Relaxed structures: amorphous W66B18Ca16

A learned potential made each cell by melting and quenching, and DFT then relaxed it at 0 K.

A cell of the glass, with its volume free (18 B, 16 Ca and 66 W atoms), relaxed in r2SCAN:
100
Lattice="12.0434 0 0 0 12.0434 0 0 0 12.0434" pbc="T T T"
W 1.98 0.351 0.107
B 5.533 7.033 0.326
W 4.175 2.324 0.379
W 6.586 0.981 0.47
Ca 11.639 6.637 0.458
W 4.544 5.079 0.73
B 3.973 10.27 0.683
W 11.16 3.509 0.843
B 8.921 3.986 0.83
W 6.406 10.631 0.877
B 10.31 0.028 1.069
W 7.228 5.69 1.251
W 8.842 1.832 1.726
Ca 3.278 7.906 1.681
B 2.624 10.703 1.68
W 4.414 0.095 1.846
W 1.421 2.208 1.791
B 7.978 3.892 2.292
Ca 11.943 10.232 2.279
W 8.738 11.02 2.314
W 6.03 2.976 2.432
Ca 1.784 5.108 2.503
W 11.281 1.247 2.75
Ca 6.302 8.255 2.821
B 11.89 3.378 2.938
W 9.972 4.447 3.025
W 3.569 2.695 3.233
W 2.23 0.206 3.286
W 6.922 0.437 3.336
Ca 9.473 7.725 3.312
W 4.704 5 3.45
B 4.471 0.73 3.927
W 7.194 5.373 3.955
W 8.163 2.888 4.338
W 9.663 0.695 4.644
Ca 0.222 6.502 4.794
Ca 1.949 9.691 4.831
W 8.426 10.24 4.972
Ca 5.242 10.586 5.048
W 0.273 0.235 5.062
W 11.268 3.231 5.053
W 5.542 2.173 5.246
W 3.086 3.878 5.465
W 9.375 5.236 5.486
W 10.86 10.034 5.613
Ca 4.266 6.937 5.661
W 3.077 0.976 5.786
W 7.531 0.579 6.073
B 1.007 4.425 6.07
W 7.405 7.496 6.183
W 6.632 4.484 6.404
B 11.032 1.434 6.496
W 9.932 7.64 6.497
W 1.113 2.304 6.783
W 8.996 2.991 7.029
W 9.854 11.753 7.274
B 6.594 2.288 7.41
W 5.417 0.327 7.602
W 11.386 4.869 7.572
W 7.337 10.351 7.597
W 4.373 3.071 7.673
W 2.427 5.058 7.744
Ca 0.713 7.983 7.838
W 8.45 5.81 8.027
W 5.235 5.793 8.236
Ca 0.569 11.522 8.219
Ca 4.024 9.58 8.297
W 3.103 0.792 8.539
W 10.942 2.192 8.624
W 9.298 8.838 8.606
W 8.069 1.012 8.744
W 6.647 8.152 8.905
W 7.163 3.734 9.134
B 9.619 4.103 9.054
W 1.602 2.948 9.208
B 8.985 11.051 9.36
W 10.624 6.71 9.476
B 10.124 0.479 9.748
B 8.396 7.17 9.819
W 5.452 1.747 9.861
W 1.435 5.848 9.951
W 6.652 11.008 10.036
W 4.227 4.16 10.21
W 3.952 6.864 10.345
W 11.542 4.22 10.391
B 7.422 1.651 10.649
B 3.092 1.851 10.56
W 6.53 6.068 10.614
W 9.304 2.616 10.892
Ca 11.104 10.228 10.888
W 4.253 11.789 10.95
W 8.996 5.299 11.027
Ca 2.086 9.329 11.124
W 5.231 8.971 11.301
W 8.774 11.942 11.526
W 11.477 1.222 11.669
W 1.833 3.577 11.685
B 2.701 5.639 11.733
W 6.743 3.517 11.835
Ca 8.363 8.564 11.928

A cell of the glass, with its volume free (18 B, 16 Ca and 66 W atoms), relaxed in r2SCAN:
100
Lattice="12.0831 0 0 0 12.0831 0 0 0 12.0831" pbc="T T T"
W 3.576 7.581 0.11
W 4.323 10.584 0.236
B 3.663 0.765 0.658
B 9.499 9.858 0.732
W 9.607 7.537 0.848
W 1.496 11.645 0.77
W 6.394 6.57 0.863
W 10.867 11.7 0.896
W 7.414 9.054 0.977
W 4.508 3.08 1.215
W 10.32 2.194 1.262
B 0.444 2.827 1.419
W 8.726 4.95 1.415
B 11.645 7.076 1.428
W 11.728 9.222 1.473
W 7.962 11.642 1.483
B 0.292 1.131 1.741
W 7.481 2.372 1.738
W 11.638 4.847 1.678
B 6.036 10.507 1.813
W 4.071 5.688 2.031
W 1.6 6.86 1.964
W 2.463 9.471 2.11
B 3.26 11.581 2.122
W 5.336 0.495 2.179
W 4.998 8.511 2.192
W 2.474 1.543 2.491
W 1.994 4.151 2.52
B 4.494 10.548 2.588
W 6.397 4.595 2.939
W 9.643 9.763 2.964
W 7.819 7.347 3.17
W 10.274 6.576 3.257
W 9.836 3.625 3.399
B 3.219 7.592 3.439
W 9.308 0.741 3.535
B 7.176 1.044 3.6
W 0.082 2.48 3.738
B 8.331 5.256 3.731
Ca 0.246 11.488 3.909
W 5.236 2.264 3.987
W 5.314 6.8 4.116
Ca 6.907 10.27 4.145
Ca 0.642 8.231 4.488
W 0.091 4.937 4.575
W 2.635 5.734 4.635
W 2.723 2.871 4.823
B 9.734 10.972 4.775
W 7.7 3.206 4.931
Ca 3.737 11.668 4.912
W 4.898 4.46 5.374
B 10.146 0.253 5.55
W 9.561 5.235 5.516
W 10.485 2.333 5.84
W 7.118 5.932 5.908
Ca 9.769 8.528 5.893
Ca 3.574 8.191 6.186
Ca 7.353 0.501 6.382
B 1.277 5.438 6.515
W 0.957 3.015 6.692
W 3.728 2.043 7.052
W 11.269 4.987 7.249
W 6.085 3.168 7.297
W 3.182 4.669 7.349
Ca 6.824 8.788 7.455
W 8.867 3.353 7.739
Ca 1.379 11.863 7.755
W 5.326 6.067 7.875
W 8.813 6.418 7.901
Ca 0.575 7.703 8.135
Ca 10.034 11.759 8.062
W 5.065 0.547 8.656
W 11.298 2.783 8.754
W 1.153 4.934 9.061
W 7.288 4.813 9.176
W 1.739 2.432 9.336
Ca 4.083 9.392 9.363
B 9.403 1.753 9.471
W 7.141 1.957 9.451
W 10.507 5.606 9.683
W 3.295 6.302 9.83
Ca 4.417 3.463 9.917
Ca 10.029 8.953 10.241
W 5.839 6.806 10.376
Ca 6.986 10.65 10.393
W 3.274 0.288 10.553
W 11.26 1.067 10.751
Ca 1.285 9.554 10.914
W 9.192 3.506 11.035
W 8.352 6.271 11.042
W 8.627 0.96 11.442
W 11.903 3.641 11.351
W 0.259 6.458 11.432
W 5.772 1.154 11.654
W 6.646 3.809 11.826
B 4.567 5.482 11.809
B 5.473 8.633 11.804
W 2.376 4.881 11.867
B 10.329 5.377 11.943
W 2.016 2.229 12.009

A cell of the glass, with its volume free (18 B, 16 Ca and 66 W atoms), relaxed in r2SCAN:
100
Lattice="12.1121 0 0 0 12.1121 0 0 0 12.1121" pbc="T T T"
W 9.743 1.1 0.044
W 7.296 2.71 0.048
W 2.653 9.882 0.192
W 12.01 2.422 0.692
W 2.452 3.24 0.658
W 10.263 8.632 0.664
B 10.955 4.517 0.823
B 7.083 10.707 0.806
W 0.176 11.214 0.787
B 5.83 9.537 0.886
W 4.998 3.819 1.024
W 4.808 11.495 1.09
B 5.769 1.533 1.324
W 9.242 10.893 1.317
W 3.371 5.931 1.399
B 2.879 8.096 1.372
B 7.072 4.441 1.543
W 7.406 8.173 1.622
W 9.188 3.38 1.698
W 0.875 5.236 1.68
B 2.597 11.677 1.737
W 0.572 7.991 1.767
W 7.872 0.89 2.198
W 3.697 1.58 2.226
W 10.366 6.28 2.25
W 10.736 0.997 2.58
W 4.629 8.788 2.649
W 5.672 5.905 2.667
W 2.069 9.877 2.848
B 5.669 0.659 2.999
W 6.472 2.922 3.039
W 6.756 10.471 3.014
W 11.436 3.662 3.122
W 1.273 0.494 3.243
W 8.142 5.391 3.236
W 11.525 10.362 3.196
W 9.105 8.914 3.348
W 2.516 7.221 3.515
B 11.096 8.107 3.613
Ca 2.625 4.015 3.822
W 3.894 11.476 3.862
B 0.609 8.59 4.135
B 10.242 5.072 4.236
W 9.217 11.513 4.165
W 0.077 6.383 4.336
W 6.933 7.726 4.314
B 3.295 9.246 4.69
W 6.863 0.149 4.902
Ca 8.95 2.593 4.909
W 9.602 6.966 5.11
W 11.448 0.458 5.174
W 4.484 7.353 5.185
W 5.486 9.852 5.351
Ca 4.848 2.108 5.486
W 1.305 10.372 5.591
W 10.867 9.528 5.746
W 8.078 9.557 5.896
Ca 6.741 5.243 6.05
W 1.616 7.701 6.097
Ca 2.034 0.995 6.384
B 11.553 7.216 6.629
Ca 11.193 4.551 6.685
W 9.011 12.076 6.714
Ca 2.714 4.936 7.016
W 3.452 9.502 7.024
B 3.771 7.216 7.173
W 10.732 1.694 7.543
W 9.628 7.407 7.618
W 11.718 11.537 7.82
B 1.783 10.766 7.855
Ca 5.901 11.553 7.994
W 0.023 9.008 8.186
Ca 6.233 8.207 8.331
W 9.291 9.953 8.339
Ca 7.35 2.642 8.389
W 2.528 7.34 8.889
W 12.095 6.559 9.072
Ca 1.756 2.438 9.236
W 9.222 0.541 9.362
B 1.889 5.442 9.649
W 3.197 9.682 9.648
B 7.833 10.82 9.753
W 1.233 11.287 10.011
W 9.988 7.92 10.062
Ca 10.016 3.814 10.23
Ca 4.328 4.82 10.191
W 11.629 1.046 10.42
W 10.556 10.676 10.688
Ca 4.753 1.638 10.798
W 5.514 10.475 10.888
W 0.386 8.905 10.97
B 3.525 11.521 10.962
W 0.741 4.449 11.154
W 7.936 9.271 11.323
W 7.461 0.159 11.388
W 2.091 7.042 11.496
Ca 5.093 7.553 11.693
W 11.438 6.478 11.789
Ca 8.191 5.909 11.851
W 2.08 0.727 12.072

A cell of the glass, with its volume free (18 B, 16 Ca and 66 W atoms), relaxed in r2SCAN:
100
Lattice="12.0875 0 0 0 12.0875 0 0 0 12.0875" pbc="T T T"
W 5.669 7.661 0.102
B 3.813 9.023 0.134
B 0.149 10.332 0.079
W 4.993 2.224 0.33
W 11.872 2.841 0.3
W 10.093 9.418 0.428
W 2.678 3.393 0.543
W 1.198 0.505 0.725
W 6.193 11.814 0.937
Ca 7.118 4.693 1.009
W 0.115 7.918 1.028
W 7.504 9.413 1.239
W 9.42 2.336 1.39
W 0.758 5.019 1.478
W 2.171 10.076 1.483
W 4.896 9.784 1.914
W 8.878 11.807 1.867
Ca 3.214 7.222 2.024
W 9.153 7.371 1.969
B 1.202 2.503 2.05
W 11.626 10.815 2.257
W 6.749 1.917 2.429
B 11.316 6.355 2.401
B 9.477 9.733 2.59
W 11.428 1.325 2.768
Ca 4.079 4.154 2.808
W 6.101 7.308 2.774
W 10.691 4.121 2.92
Ca 3.657 0.645 2.965
B 8.482 3.614 3.088
W 11.239 8.544 3.364
W 8.045 5.872 3.712
W 6.802 11.358 3.696
B 6.288 9.21 3.786
W 8.717 1.522 4.114
W 8.412 8.633 4.222
W 9.953 11.114 4.412
B 10.848 2.464 4.48
W 10.389 6.375 4.506
Ca 1.392 6.595 4.453
W 6.762 3.685 4.552
B 6.368 1.289 4.744
Ca 1.281 3.01 4.762
Ca 3.831 9.193 4.812
W 5.105 5.845 4.851
B 6.327 7.757 4.98
W 9.554 3.955 5.3
W 4.543 2.605 5.521
B 8.72 10.068 5.833
W 5.142 11.747 6.046
W 7.822 0.044 6.21
Ca 1.24 11.912 6.243
W 10.43 1.219 6.307
W 6.703 9.457 6.34
Ca 10.844 8.73 6.507
W 3.296 5.033 6.647
W 7.792 2.651 6.701
B 3.644 1.04 6.758
Ca 8.056 6.315 6.819
W 5.016 7.278 6.976
Ca 0.128 5.034 7.077
W 5.581 4.186 7.154
B 0.266 1.948 7.565
W 5.69 1.592 7.845
W 2.64 2.66 7.805
W 10.145 3.078 8.048
Ca 1.828 8.813 7.977
W 9.288 10.834 7.986
B 3.232 6.531 8.25
W 4.661 9.609 8.165
W 6.576 11.1 8.6
W 8.366 1.015 8.836
B 1.298 1.07 8.769
W 3.569 12.062 8.758
W 11.198 0.424 8.943
W 5.234 5.862 9.196
W 0.316 3.139 9.548
W 2.46 4.871 9.57
Ca 7.533 3.96 9.734
Ca 11.887 6.923 9.845
W 4.517 3.285 9.854
Ca 7.869 8.194 9.855
B 3.207 10.113 9.876
W 3.768 7.745 10.141
W 10.878 10.111 10.079
W 1.244 11.394 10.305
W 5.689 0.713 10.369
W 9.999 2.194 10.575
W 2.469 1.835 10.659
B 0.218 1.297 10.789
W 5.609 10.016 10.961
W 8.234 11.096 11.026
B 0.929 4.455 11.281
W 1.785 8.991 11.287
W 4.512 5.271 11.701
W 2.103 6.245 11.73
W 7.757 1.464 11.787
W 3.65 11.523 11.879
W 10.771 0.084 11.972
Ca 10.209 5.324 11.953

A cell of the glass, with its volume free (18 B, 16 Ca and 66 W atoms), relaxed in r2SCAN:
100
Lattice="12.0641 0 0 0 12.0641 0 0 0 12.0641" pbc="T T T"
W 9.049 7.038 0.034
B 4.672 7.179 0.202
W 0.009 8.189 0.174
W 1.838 10.314 0.197
W 8.406 0.052 0.276
W 1.043 5.417 0.293
W 1.781 1.746 0.392
W 4.335 9.394 0.635
Ca 5.69 1.794 0.766
W 8.49 9.508 0.937
B 0.296 11.887 0.98
W 8.513 4.792 1.414
Ca 3.875 4.733 1.636
B 0.12 10.165 1.642
W 9.217 2.179 1.711
W 6.356 10.575 1.676
W 10.973 6.277 1.859
W 11.507 3.516 2.019
W 10.365 11.701 2.234
Ca 6.397 7.285 2.28
Ca 2.122 7.869 2.421
W 10.623 8.858 2.515
Ca 3.233 11.933 2.514
W 0.313 1.325 2.697
W 1.063 5.102 3.183
W 8.207 9.74 3.621
Ca 7.272 0.605 3.687
Ca 6.978 3.874 4.014
W 10.459 4.733 4.168
W 10.185 1.934 4.254
B 0.082 3.229 4.318
Ca 4.897 9.288 4.276
Ca 8.477 6.783 4.434
Ca 2.822 3.152 4.547
W 11.827 6.975 4.46
W 9.728 11.362 4.869
Ca 1.377 9.674 5.189
B 9.121 3.602 5.438
B 0.531 4.669 5.383
W 10.226 8.804 5.447
Ca 0.99 0.839 5.707
W 2.119 6.351 5.692
W 7.436 9.662 6.127
Ca 5.042 0.09 6.324
B 11.226 10.62 6.32
B 8.21 11.732 6.431
W 11.103 3.325 6.522
Ca 5.754 6.682 6.544
W 11.39 6.12 6.956
W 10.165 0.751 7.136
Ca 7.65 2.279 7.06
W 8.795 5.02 7.14
Ca 4.577 3.513 7.501
W 1.547 4.51 7.549
W 8.935 7.662 7.5
W 4.094 9.493 7.456
W 11.849 8.706 7.609
B 3.472 5.79 7.779
W 9.509 10.262 7.789
B 1.875 9.83 7.881
W 2.351 7.629 8.087
W 0.136 11.333 8.112
W 0.332 1.919 8.505
W 2.783 11.776 8.527
W 7.351 11.751 8.465
B 11.644 4.355 8.563
W 6.48 9.24 8.581
B 5.008 11.129 8.962
W 9.913 2.915 9.247
W 7.087 4.446 9.266
W 4.852 6.771 9.422
W 9.959 5.494 9.543
W 5.421 1.238 9.591
W 0.483 6.432 9.64
B 10.912 10.354 9.608
W 7.682 6.912 9.653
W 9.728 0.36 9.796
W 2.757 2.255 9.776
W 2.724 5.125 9.867
W 10.512 8.117 9.865
W 3.941 9.344 10.027
W 1.031 9.415 9.992
W 8.62 9.791 10.325
B 7.464 0.711 10.486
W 0.724 0.205 10.634
W 0.464 3.509 10.553
W 4.85 3.812 10.622
W 6.206 10.97 11.029
W 3.605 11.838 11.001
W 8.072 2.756 11.052
B 8.341 5.082 11.091
B 4.163 5.848 11.366
W 2.6 7.484 11.351
B 2.546 3.616 11.542
B 11.135 6.361 11.467
W 6.432 8.392 11.478
W 6.326 5.616 11.79
W 10.869 10.547 11.817
W 10.921 1.493 11.948
W 10.36 4.288 11.859

A cell of the glass, with its volume free (18 B, 16 Ca and 66 W atoms), relaxed in r2SCAN:
100
Lattice="12.1635 0 0 0 12.1635 0 0 0 12.1635" pbc="T T T"
B 5.436 4.42 0.003
W 2.294 5.467 0.048
B 4.218 7.4 0.09
B 3.878 9.106 0.322
W 3.876 2.941 0.709
W 0.02 6.31 1.275
W 2.387 10.424 1.332
W 1.246 2.812 1.398
W 6.988 3.775 1.542
W 8.077 12.012 1.502
W 9.6 4.792 1.717
W 7.561 6.648 1.849
W 2.498 7.684 1.776
W 0.092 9.091 1.823
W 5.92 1.277 1.918
W 4.811 5.613 1.872
W 5.304 10.874 1.861
W 5.186 8.251 1.955
B 10.176 0.594 2.08
W 2.975 0.588 2.208
W 10.139 10.496 2.171
W 7.812 9.267 2.283
W 10.977 2.559 2.583
W 2.324 5.033 2.617
W 0.219 12.14 2.723
W 10.292 7.541 2.784
W 8.45 2.186 3.169
B 1.706 9.237 3.349
W 3.788 2.736 3.386
W 12.026 4.874 3.473
B 4.801 0.258 3.671
B 5.902 6.762 3.716
W 7.154 11.712 3.83
W 3.647 10.267 3.913
W 7.086 4.807 3.993
W 1.241 2.528 4.078
W 9.631 4.884 4.228
W 0.901 7.184 4.234
W 3.695 7.377 4.188
W 6.015 9.065 4.293
W 9.815 0.037 4.405
W 11.636 9.751 4.386
W 6.142 2.184 4.546
W 4.64 4.9 4.612
W 8.064 7.26 4.589
W 8.992 9.659 4.693
W 2.585 0.327 4.931
B 8.253 3.315 5.219
W 0.079 0.016 5.345
W 10.591 2.506 5.304
W 10.619 7.196 5.254
W 2.108 4.956 5.388
W 1.746 9.44 5.587
W 5.358 11.62 5.771
B 8.271 11.385 5.936
B 2.437 7.249 6.025
W 3.706 2.66 6.107
W 8.081 1.401 6.239
W 11.927 4.528 6.238
W 6.062 6.713 6.171
B 3.359 10.861 6.286
W 4.186 8.735 6.485
W 6.957 9.577 6.529
W 1.029 2.194 6.605
W 6.312 3.841 6.588
B 3.588 0.443 6.966
W 3.931 5.674 7.134
B 7.151 11.724 7.216
Ca 9.109 4.908 7.255
Ca 10.291 10.525 7.383
W 5.714 1.405 7.57
Ca 0.523 7.304 7.696
B 4.535 3.583 8.041
W 2.162 3.948 8.185
Ca 1.423 11.403 8.267
Ca 10.825 2.01 8.512
Ca 8.063 7.865 8.667
W 3.312 1.72 8.838
W 6.269 5.294 8.758
Ca 4.736 10.889 8.798
W 7.234 2.903 9.169
Ca 4.029 7.461 9.575
B 5.394 1.243 9.798
Ca 7.813 12.125 9.824
W 4.332 4.17 10.225
Ca 12.001 5.11 10.295
B 4.041 1.96 10.849
B 6.576 4.325 10.811
Ca 8.913 5.154 10.903
W 1.964 3.059 10.977
Ca 1.307 8.664 11.178
W 6.206 2.33 11.563
W 6.325 6.359 11.573
Ca 6.479 9.438 11.551
B 4.288 5.81 11.682
W 4.666 0.088 11.846
W 2.22 0.603 11.784
Ca 11.492 11.765 11.851
Ca 9.457 2.235 12.047
Ca 9.84 8.3 11.973
